Relaxed surfaces of IrGe4As3 (P1)

Miller indices refer to the conventional cell with roughly a = 5.2 Å, b = 5.9 Å, c = 11.2 Å, alpha = 79.0°, beta = 80.1°, gamma = 71.1°. A slab's termination, or an adsorbate's site, needn't be the most stable one. Unless it was free, the lattice is the bulk crystal's, which may come from another functional.

A (11-2) slab (24 As, 32 Ge and 8 Ir atoms), relaxed in r2SCAN+rVV10 with the first 32 atoms held:
64
Lattice="6.4806 0 0 1.6392 15.8487 0 0 0 24.9501" pbc="T T F"
Ge 1.305 2.438 10.247
Ge 3.678 11.204 10.264
Ge 7.058 9.675 10.489
Ge 4.739 0.501 10.559
Ge 4.046 7.431 10.608
Ge 3.027 14.763 10.694
Ge 7.068 5.957 10.756
Ir 4.763 5.122 10.967
Ir 7.181 14.034 10.97
As 4.828 13.176 11.195
As 2.377 4.385 11.273
As 5.618 2.713 11.399
As 1.527 11.676 11.386
Ge 4.884 9.493 11.488
As 2.538 0.856 11.617
As 1.815 7.894 11.614
Ge 5.141 5.716 13.333
Ge 7.515 14.482 13.351
Ge 2.095 3.779 13.646
Ge 4.414 12.953 13.575
Ge 1.402 10.709 13.695
Ge 5.224 2.192 13.78
Ge 4.424 9.235 13.843
Ir 2.898 1.463 14.056
Ir 2.119 8.4 14.054
As 0.545 0.606 14.282
As 6.213 7.663 14.36
As 2.974 5.991 14.486
As 5.364 14.954 14.473
Ge 2.24 12.772 14.574
As 6.374 4.134 14.703
As 5.651 11.172 14.701
Ge 3.326 6.298 6.855
Ge 5.681 15.005 6.887
Ge 6.583 3.978 7.657
Ge 5.583 11.513 7.657
Ge 6.359 7.921 7.796
Ge 2.545 13.024 7.753
Ge 3.189 2.567 7.86
Ir 0.936 1.802 8.002
As 7.508 9.993 7.983
Ir 3.356 10.786 7.975
As 5.064 1.037 8.127
As 4.015 8.346 8.206
As 3.509 15.274 8.19
Ge 1.279 6.032 8.256
As 4.358 4.629 8.469
As 6.748 13.464 8.51
Ge 3.148 2.03 16.44
Ge 2.444 8.871 16.423
Ge 0.2 0.344 16.732
Ge 5.819 6.944 16.799
Ge 2.588 5.377 16.882
Ge 5.921 15.742 16.895
Ir 6.688 4.613 16.962
Ge 1.646 12.383 16.962
Ir 5.824 11.382 17.051
As 4.427 3.841 17.443
As 3.504 10.795 17.413
Ge 4.936 13.608 17.427
As 6.783 9.234 17.57
As 1.086 2.421 17.71
As 3.627 7.357 17.908
As 2.679 14.303 18.102

A (11-2) slab (24 As, 32 Ge and 8 Ir atoms), relaxed in r2SCAN+rVV10 with the first 23 atoms held:
64
Lattice="6.4806 0 0 1.6392 15.8487 0 0 0 26.6841" pbc="T T F"
As 0.545 0.606 11.195
As 6.213 7.663 11.273
As 2.974 5.991 11.399
As 5.364 14.954 11.386
Ge 2.24 12.772 11.488
As 6.374 4.134 11.617
As 5.651 11.172 11.614
Ge 2.498 8.994 13.333
Ge 3.232 1.911 13.351
Ge 0.131 0.382 13.575
Ge 5.932 7.057 13.646
Ge 5.238 13.987 13.695
Ge 2.581 5.47 13.78
Ge 1.78 12.513 13.843
Ir 6.735 4.741 14.056
Ir 5.955 11.678 14.054
As 4.381 3.884 14.282
As 3.57 10.941 14.36
As 1.08 2.384 14.473
As 6.811 9.269 14.486
Ge 4.437 0.201 14.574
As 3.73 7.412 14.703
As 3.007 14.45 14.701
Ge 7.206 9.485 6.745
Ge 1.44 2.305 6.905
Ge 4.041 7.227 7.32
Ge 2.921 14.43 7.729
Ge 4.747 0.266 7.763
Ge 0.635 5.821 7.997
As 5.688 2.612 8.105
As 2.486 4.256 8.115
Ir 4.839 5.129 8.067
As 4.864 12.774 8.053
Ir 7.131 13.851 8.055
Ge 5.164 10.114 8.229
As 7.6 11.407 8.271
As 2.456 0.67 8.516
As 1.802 7.924 8.453
Ge 5.143 5.744 10.331
Ge 7.516 14.467 10.329
Ge 4.423 12.946 10.459
Ge 5.22 2.191 10.579
Ge 2.115 3.756 10.562
Ge 4.431 9.278 10.588
Ge 1.378 10.676 10.605
Ir 2.13 8.388 10.939
Ir 2.898 1.431 10.952
Ge 6.996 5.26 16.415
Ge 6.299 12.158 16.43
Ge 4.001 3.413 16.71
Ge 6.452 8.726 16.813
Ge 3.216 10.235 16.836
Ge 1.589 3.103 16.906
Ge 5.508 15.597 16.954
Ir 4.079 7.911 17.095
Ir 3.19 14.629 17.058
Ge 0.65 0.964 17.475
As 1.688 7.112 17.538
As 7.355 14.028 17.506
As 4.879 5.523 17.6
As 4.165 12.491 17.596
As 7.483 10.623 17.923
As 4.87 1.647 18.177
Ge 5.595 7.388 19.057

A (-111) slab (24 As, 32 Ge and 8 Ir atoms), relaxed in r2SCAN+rVV10 with the first 32 atoms held:
64
Lattice="9.0839 0 0 -2.3976 11.2991 0 0 0 25.1095" pbc="T T F"
As 1.411 8.287 10.249
As -0.236 1.994 10.365
As 4.992 7.146 10.506
As 3.185 0.762 10.561
Ge -1.041 5.55 10.634
As 2.455 4.322 10.661
As 4.158 10.598 10.65
Ir 6.302 9.269 10.947
Ir 4.518 2.938 11.021
Ge 6.605 1.644 11.281
Ge 2.813 6.639 11.347
Ge -0.797 7.877 11.268
Ge 0.902 0.053 11.372
Ge 5.846 4.958 11.38
Ge 1.978 10.203 11.669
Ge 0.313 3.908 11.772
As 5.527 9.169 13.338
As 3.881 2.876 13.454
As 0.024 8.028 13.595
As 1.588 0.181 13.739
As 7.301 1.644 13.65
As 6.571 5.204 13.75
Ge 3.075 6.432 13.723
Ir 1.334 10.151 14.036
Ir -0.45 3.82 14.11
Ge 1.637 2.526 14.37
Ge 6.929 7.521 14.436
Ge 3.32 8.759 14.357
Ge 5.019 0.935 14.461
Ge 0.879 5.84 14.468
Ge 6.095 11.085 14.758
Ge 4.429 4.79 14.861
As 4.7 0.984 7.137
As 6.379 7.257 7.076
As 0.98 6.134 7.291
As 7.484 3.316 7.451
As 0.109 9.502 7.549
As 5.863 11.081 7.456
Ge 1.591 3.889 8.046
Ir 2.142 8.205 8.049
Ir 0.285 1.839 8.075
Ge 2.499 0.579 8.185
Ge 7.858 5.639 8.183
Ge 4.247 6.904 8.203
Ge 3.464 10.334 8.205
Ge 3.918 4.435 8.442
Ge 6.976 9.185 8.555
Ge 5.526 2.613 8.671
As 0.599 10.011 16.458
As 7.938 3.846 16.565
As 2.333 2.5 16.827
As 3.974 8.978 16.825
As 5.665 0.999 16.933
As 1.571 6.169 16.875
Ge 7.221 7.207 16.99
Ir 5.452 11.039 17.009
Ir 3.604 4.724 17.059
Ge 5.624 3.405 17.194
Ge 4.87 6.736 17.246
Ge -1.732 9.629 17.162
Ge -0.056 1.788 17.292
Ge 3.463 0.581 18.039
Ge 1.821 8.45 17.987
Ge -0.419 5.572 18.216

A (-111) slab (24 As, 32 Ge and 8 Ir atoms), relaxed in r2SCAN+rVV10 with the first 32 atoms held:
64
Lattice="9.0839 0 0 -2.3976 11.2991 0 0 0 25.1095" pbc="T T F"
As 1.411 8.287 10.249
As -0.236 1.994 10.365
As 4.992 7.146 10.506
As 3.185 0.762 10.561
Ge -1.041 5.55 10.634
As 2.455 4.322 10.661
As 4.158 10.598 10.65
Ir 6.302 9.269 10.947
Ir 4.518 2.938 11.021
Ge 6.605 1.644 11.281
Ge 2.813 6.639 11.347
Ge -0.797 7.877 11.268
Ge 0.902 0.053 11.372
Ge 5.846 4.958 11.38
Ge 1.978 10.203 11.669
Ge 0.313 3.908 11.772
As 5.527 9.169 13.338
As 3.881 2.876 13.454
As 0.024 8.028 13.595
As 1.588 0.181 13.739
As 7.301 1.644 13.65
As 6.571 5.204 13.75
Ge 3.075 6.432 13.723
Ir 1.334 10.151 14.036
Ir -0.45 3.82 14.11
Ge 1.637 2.526 14.37
Ge 6.929 7.521 14.436
Ge 3.32 8.759 14.357
Ge 5.019 0.935 14.461
Ge 0.879 5.84 14.468
Ge 6.095 11.085 14.758
Ge 4.429 4.79 14.861
As 4.718 1.037 7.14
As 6.38 7.335 7.073
As 0.973 6.179 7.39
As 5.875 11.132 7.431
As 7.517 3.344 7.484
As 0.11 9.558 7.582
Ir 2.134 8.256 8.04
Ir 0.304 1.886 8.086
Ge 2.515 0.642 8.174
Ge 1.631 3.954 8.165
Ge 7.824 5.688 8.176
Ge 4.24 6.962 8.182
Ge 3.469 10.385 8.194
Ge 3.98 4.504 8.251
Ge 6.969 9.243 8.566
Ge 5.507 2.707 8.669
As 0.601 10.014 16.456
As 7.939 3.854 16.567
As 2.335 2.502 16.834
As 3.976 8.978 16.821
As 5.663 1.004 16.925
As 1.573 6.172 16.874
Ge 7.227 7.208 16.991
Ir 5.453 11.041 17.013
Ir 3.607 4.727 17.065
Ge 5.628 3.412 17.203
Ge 4.874 6.735 17.244
Ge -1.727 9.63 17.161
Ge -0.05 1.794 17.28
Ge 3.465 0.582 18.043
Ge 1.822 8.453 17.985
Ge -0.41 5.575 18.223

A (103) slab (24 As, 32 Ge and 8 Ir atoms), relaxed in r2SCAN+rVV10 with the first 23 atoms held:
64
Lattice="5.9155 0 0 2.9959 17.3253 0 0 0 26.5758" pbc="T T F"
Ge 5.806 7.629 11.195
As 2.95 2.155 11.306
As 2.995 5.609 11.295
As 5.945 11.902 11.269
As 5.986 15.239 11.294
As 5.903 0.03 11.428
As 3.073 9.698 11.545
Ge 5.373 3.868 13.229
Ge 2.462 13.529 13.347
Ge 5.333 8.003 13.543
Ge 2.39 1.607 13.614
Ge 5.395 11.335 13.59
Ge 5.348 15.706 13.591
Ge 2.592 5.889 13.689
Ir 0.542 0.019 13.96
Ir 3.626 9.689 14.016
Ge 1.603 3.787 14.288
As 4.707 1.766 14.389
As 1.742 8.06 14.363
As 7.698 11.397 14.387
As 7.658 15.639 14.399
As 4.696 13.514 14.521
As 4.785 5.856 14.638
Ge 2.153 3.854 6.948
Ge 5.122 13.356 7.253
Ge 4.811 6.117 7.521
Ge 4.875 1.626 7.559
Ge 4.692 9.422 7.589
Ge 7.865 15.69 7.732
Ir 3.087 7.702 7.922
Ir 3.203 0.02 8.004
As 7.319 9.55 8.049
Ge 3.392 11.625 8.004
As 4.404 15.616 8.017
As 1.367 1.742 8.079
As 1.296 5.968 8.058
As 4.215 3.867 8.378
As 7.341 13.364 8.415
Ge 3.656 7.716 10.218
Ge 3.676 0.05 10.35
Ge 0.632 2.201 10.418
Ge 6.581 5.465 10.434
Ge 3.661 15.183 10.435
Ge 6.792 9.731 10.49
Ge 3.623 11.877 10.467
Ir 4.759 3.856 10.859
Ir 7.811 13.551 10.921
Ge 4.122 17.315 16.326
Ge 4.227 9.641 16.427
Ge 1.112 4.101 16.745
Ge 7.104 7.481 16.742
Ge 7.096 11.806 16.746
Ge 7.213 14.896 16.83
Ge 4.395 2.08 16.866
Ir 5.225 5.831 16.926
Ir 5.285 13.433 16.895
Ge 6.417 17.196 16.973
As 3.5 4.244 17.464
As 3.575 7.527 17.531
As 6.348 9.641 17.64
As 3.488 11.726 17.614
As 3.577 15.208 17.628
As 0.65 1.911 17.844
Ge 4.557 13.367 19.233

A (001) slab (12 As, 16 Ge and 4 Ir atoms), relaxed in r2SCAN+rVV10 with the first 12 atoms held:
32
Lattice="5.2215 0 0 -1.3414 11.1767 0 0 0 25.1849" pbc="T T F"
Ir 2.206 0.725 10.65
Ir 4.146 6.313 10.65
Ge 1.323 2.904 11.35
Ge 3.263 8.492 11.35
As 2.505 4.932 12.01
As -0.776 10.52 12.01
Ge 3.824 0.743 12.536
Ge 0.542 6.332 12.536
As 0.042 2.609 13.441
As 1.982 8.197 13.441
Ge 3.313 3.976 14.091
Ge 0.031 9.565 14.091
Ge 2.156 2.142 7.093
Ge 1.544 4.191 8.269
Ge 3.858 9.605 8.29
As 2.599 6.351 8.488
As 0.599 0.798 8.659
Ge 3.666 2.007 9.19
Ge 0.649 7.503 9.473
As 1.803 9.728 9.749
As -0.304 4.066 9.841
As 2.738 0.35 14.705
As -0.604 5.944 14.714
Ir 3.668 8.143 15.417
Ir 1.905 2.569 15.481
Ge 1.012 4.768 16.161
Ge 2.795 10.314 16.31
As 0.541 0.982 16.947
Ge 3.945 2.891 16.893
Ge 0.297 8.402 16.92
As 2.133 6.793 17.154
Ge 0.936 10.513 18.143

A (112) slab (18 As, 24 Ge and 6 Ir atoms), relaxed in r2SCAN+rVV10 with the first 18 atoms held:
48
Lattice="6.4806 0 0 -0.7462 12.6466 0 0 0 25.6999" pbc="T T F"
As 1.527 0.613 10.803
As 4.905 9.915 11.028
Ge 2.542 4.737 11.319
As 2.823 7.184 11.397
As 0.34 3.781 11.894
Ir 5.209 7.642 12.05
As 4.828 1.125 12.227
Ge 3.668 11.399 12.523
Ge 1.494 10.385 12.562
Ge 1.034 8.029 12.82
Ir 0.701 1.53 13.015
Ge 5.588 5.461 13.142
Ge 3.027 1.957 13.667
As 3.421 4.395 13.66
Ge 0.288 11.949 13.968
Ge 4.492 8.492 14.226
As 4.617 10.956 14.672
As 2.261 7.61 14.897
As 1.56 12.226 7.338
As 5.671 9.543 7.375
As 2.992 5.948 7.832
As 1.088 3.483 8.186
Ge 4.861 7.43 8.155
Ir 1.422 10.01 8.378
Ge 4.656 0.118 8.473
Ge 0.615 1.09 8.505
Ge 3.79 10.332 8.862
Ge 1.808 7.721 9.165
Ir 3.326 3.904 9.287
Ge 5.717 4.202 9.681
As -0.281 6.619 9.934
Ge 3.666 1.657 10.105
Ge 0.623 10.846 10.403
Ge -0.134 2.426 15.143
As 0.121 4.887 15.314
As 4.136 1.524 15.853
Ir 2.499 5.38 15.957
As 1.364 11.474 16.227
Ge 1.155 9.05 16.55
Ge 4.774 5.893 16.561
Ge 5.383 8.2 16.573
Ir 3.724 11.883 16.665
Ge 2.622 3.132 16.763
Ge -0.564 12.457 17.353
As 0.568 2.214 17.593
Ge 3.914 9.762 17.727
Ge 1.444 6.195 17.994
As 2.032 8.591 18.752

A (011) slab (12 As, 16 Ge and 4 Ir atoms), relaxed in r2SCAN+rVV10 with the first 12 atoms held:
32
Lattice="5.2215 0 0 -0.0182 11.5507 0 0 0 23.595" pbc="T T F"
Ir 4.128 5.7 10.129
Ge 0.947 0.039 10.597
Ge 0.524 3.932 10.787
Ge 0.426 7.476 10.849
Ge 4.687 9.7 10.933
As 4.581 1.796 11.178
Ge 3.244 5.781 12.417
Ge 3.11 9.44 12.722
As 2.049 0.081 12.783
As 1.964 3.714 12.849
As 1.633 7.535 12.998
Ir 3.654 1.865 13.516
Ge 1.295 3.997 7.033
As 0.141 9.75 7.412
As 4.559 5.518 7.558
As 0.253 1.766 7.71
Ge 0.678 7.437 7.879
Ir 1.665 11.501 8.393
Ge 3.327 9.8 8.917
Ge 3.349 1.675 9.007
As 2.453 3.955 9.256
As 2.534 7.478 9.436
Ge 0.062 0.201 14.4
Ge 0.026 3.546 14.416
As 4.327 5.815 14.637
As 4.313 9.44 14.841
Ir 0.73 7.602 15.184
Ge 2.563 1.752 15.646
Ge 2.103 5.756 15.75
Ge 2.043 9.481 15.85
As 1.254 3.591 16.6
Ge 1.15 0.093 16.746

A (012) slab (18 As, 24 Ge and 6 Ir atoms), relaxed in r2SCAN+rVV10 with the first 16 atoms held:
48
Lattice="5.2215 0 0 1.9219 14.4384 0 0 0 26.5002" pbc="T T F"
As 4.434 2.881 11.365
As 3.904 11.342 11.689
Ge 1.424 5.462 11.931
As 6.367 13.949 12.494
Ir 0.865 1.444 12.639
Ge 2.385 3.36 12.662
As 3.989 7.934 12.951
Ir 5.594 9.863 12.984
Ge 1.953 11.753 13.147
Ge 5.068 5.871 13.691
Ge 2.482 0.036 13.895
Ge 1.973 8.547 14.28
As 3.591 4.197 14.642
Ge 5.203 2.352 14.74
As 3.24 12.627 15.037
Ge 4.827 10.78 15.135
As 4.396 13.318 7.013
Ge 4.006 0.695 7.571
As 2.091 7.549 7.65
As 4.385 10.301 8.088
As 2.106 4.24 8.524
Ge 2.561 13.895 8.513
Ir 5.975 12.303 8.612
Ir 3.57 6.3 8.944
Ge 5.242 8.131 8.919
Ge 3.167 2.185 9.395
Ge 2.501 10.804 9.653
Ge 5.336 4.831 9.979
As 1.621 0.645 10.425
Ge 5.095 13.194 10.606
As 1.28 9.008 10.833
Ge 2.835 7.162 10.991
As 1.101 6.613 15.558
As 3.9 0.61 15.864
Ge 3.262 9.244 16.279
As 1.134 3.215 16.694
Ir 2.716 5.11 16.8
Ge 4.294 7.1 16.944
As 6.029 11.561 17.115
Ir 2.303 13.559 17.176
Ge 1.995 1.069 17.402
Ge 4.445 3.973 18.124
Ge 2.054 9.802 18.401
Ge 4.166 12.615 18.384
Ge 1.184 5.774 18.544
Ge 6.108 14.346 18.931
As 5.517 7.95 19.019
As 3.251 2.05 19.418

A (111) slab (18 As, 24 Ge and 6 Ir atoms), relaxed in r2SCAN+rVV10 with the first 18 atoms held:
48
Lattice="6.4806 0 0 3.0905 11.042 0 0 0 27.5648" pbc="T T F"
Ge 4.046 3.057 11.544
Ge 8.232 10.879 11.59
As 7.472 6.497 12.252
As 6.065 10.063 12.449
As 1.815 2.465 12.481
Ir 3.344 7.153 12.848
Ge 5.671 7.782 13.309
Ge 7.058 4.379 13.361
As 6.213 0.037 13.783
Ge 4.884 3.443 13.753
Ir 2.119 0.695 14.234
Ge 3.678 5.401 14.521
Ge 2.542 8.759 14.566
Ge 4.424 1.327 14.819
As 6.821 8.066 15.44
As 1.527 4.717 15.528
Ge 1.402 2.253 15.974
Ge 5.588 10.076 16.021
As 3.656 7.282 7.719
Ge 4.681 10.304 7.736
As 4.977 3.302 8.017
As 8.758 10.91 7.965
Ir 5.792 8.153 8.635
Ge 3.229 5.071 8.694
Ge 8.222 8.631 8.706
Ge 7.236 4.273 9.026
As 2.553 0.885 9.299
Ir 4.893 1.516 9.863
Ge 6.231 6.253 10.068
Ge 0.689 2.181 10.304
Ge 5.045 9.647 10.305
As 4.031 5.497 11.022
As 2.873 8.81 10.99
As 4.761 5.655 16.673
As 3.395 9.247 16.841
As 5.59 1.753 16.935
Ir 7.121 6.336 17.219
Ge 3.024 6.989 17.782
Ge 4.369 3.634 18.018
As 6.537 10.266 18.34
Ge 2.14 2.601 18.358
Ir 8.876 10.952 18.398
Ge 6.04 7.864 18.663
Ge 7.163 4.585 18.815
Ge 1.535 0.428 19.395
As 4.231 6.925 20.044
As 5.146 4.535 20.225
Ge 5.776 1.24 20.345

A (111) slab (18 As, 24 Ge and 6 Ir atoms), relaxed in r2SCAN+rVV10 with the first 18 atoms held:
48
Lattice="6.4806 0 0 3.0905 11.042 0 0 0 27.5648" pbc="T T F"
Ge 4.046 3.057 11.544
Ge 8.232 10.879 11.59
As 7.472 6.497 12.252
As 6.065 10.063 12.449
As 1.815 2.465 12.481
Ir 3.344 7.153 12.848
Ge 5.671 7.782 13.309
Ge 7.058 4.379 13.361
As 6.213 0.037 13.783
Ge 4.884 3.443 13.753
Ir 2.119 0.695 14.234
Ge 3.678 5.401 14.521
Ge 2.542 8.759 14.566
Ge 4.424 1.327 14.819
As 6.821 8.066 15.44
As 1.527 4.717 15.528
Ge 1.402 2.253 15.974
Ge 5.588 10.076 16.021
As 3.656 7.28 7.723
Ge 4.679 10.305 7.741
As 4.97 3.308 8.03
As 8.759 10.909 7.963
Ir 5.789 8.157 8.634
Ge 3.22 5.075 8.699
Ge 8.22 8.633 8.705
Ge 7.233 4.277 9.034
As 2.552 0.887 9.296
Ir 4.892 1.518 9.86
Ge 6.234 6.26 10.069
Ge 0.689 2.18 10.304
Ge 5.046 9.651 10.307
As 4.034 5.5 11.024
As 2.872 8.81 10.989
As 4.754 5.615 16.683
As 3.454 9.147 16.86
As 5.598 1.785 16.954
Ir 7.1 6.323 17.217
Ge 3.008 6.912 17.805
Ge 4.336 3.605 18.033
Ir 8.845 10.81 18.217
Ge 2.094 2.591 18.342
As 6.482 10.266 18.35
Ge 6.009 7.865 18.65
Ge 7.141 4.586 18.819
Ge 1.474 0.435 19.343
As 4.227 6.863 20.066
As 5.127 4.532 20.228
Ge 9.046 10.743 20.567

A (110) slab (36 As, 48 Ge and 12 Ir atoms), relaxed in r2SCAN+rVV10 with the first 34 atoms held:
96
Lattice="11.1652 0 0 -0.5183 12.9508 0 0 0 27.4752" pbc="T T F"
As 2.049 3.591 11.545
As 1.79 10.066 11.545
As 8.436 5.295 12.11
As 8.177 11.771 12.11
As 3.639 0.413 12.366
As 3.38 6.888 12.366
Ir 4.258 4.536 12.518
Ir 3.999 11.011 12.518
As 9.922 2.051 12.781
Ge 5.162 2.265 12.805
As 9.663 8.527 12.781
Ge 4.903 8.74 12.805
Ir 10.596 6.209 13.067
Ir 10.337 12.684 13.067
Ge 0.283 3.914 13.241
Ge 0.024 10.39 13.241
Ge 6.349 5.337 13.497
Ge 6.09 11.812 13.497
Ge 1.812 0.622 14.006
Ge 1.553 7.097 14.006
As 6.349 1.084 14.592
Ge 8.404 2.405 14.639
As 6.09 7.559 14.592
Ge 8.145 8.88 14.639
Ge 3.459 4.125 14.818
Ge 3.2 10.6 14.818
As 1.435 2.81 15.084
As 1.176 9.285 15.084
Ge 9.666 5.837 15.298
Ge 9.406 12.313 15.298
Ge 7.614 4.549 15.371
Ge 7.355 11.024 15.371
As 2.965 6.274 15.93
As 2.705 12.749 15.93
As 1.345 0.66 7.37
As 7.462 10.007 7.493
As 2.285 10.394 7.706
As 7.618 2.459 7.834
As 2.352 4.082 7.802
As 8.613 5.667 8.144
Ir 3.218 1.775 8.327
As 8.347 12.166 8.27
Ir 3.264 8.328 8.43
Ge 3.432 12.432 8.484
Ge 3.655 6 8.579
Ge 10.601 1.25 8.78
Ge 5.415 2.806 8.811
Ir 9.567 3.435 8.828
Ge 5.35 9.35 8.886
Ir 9.453 9.905 8.874
Ge 9.872 7.591 9.027
Ge 0.616 4.347 9.591
Ge 0.458 10.831 9.567
As 5.183 4.877 10.18
Ge 7.276 6.173 10.157
As 4.903 11.4 10.183
Ge 6.996 12.655 10.214
Ge 2.431 1.411 10.527
Ge 2.227 7.892 10.493
As 0.443 0.031 10.698
As 0.206 6.551 10.656
Ge 6.643 1.874 10.796
Ge 6.392 8.338 10.849
Ge 8.675 3.132 10.985
Ge 8.436 9.608 10.987
As 9.572 1.491 16.545
As 9.27 7.937 16.539
As 4.565 3.093 16.691
As 4.324 9.6 16.72
Ir 5.432 0.715 16.874
Ir 5.146 7.26 16.916
As 10.753 4.725 17.249
Ge 6.049 4.951 17.219
As 10.541 11.256 17.242
Ge 5.882 11.396 17.234
Ir 0.261 8.937 17.417
Ir 0.61 2.454 17.489
Ge 1.137 6.616 17.642
Ge 1.504 0.115 17.708
Ge 7.52 1.39 18.109
Ge 7.244 7.94 18.127
Ge 2.763 3.409 18.414
Ge 2.428 9.68 18.37
Ge 3.762 7.411 18.856
Ge 4.432 0.582 19.001
As 6.89 3.644 19.108
As 6.91 10.248 19.125
Ge 9.12 11.309 19.306
Ge 10.318 2.333 19.394
Ge 9.303 4.792 19.369
Ge 10.058 8.88 19.397
As 2.306 5.613 19.603
As 2.169 11.947 19.638
As 4.545 2.687 20.218
Ge 8.677 0.58 20.269
Ge 8.402 7.066 20.273
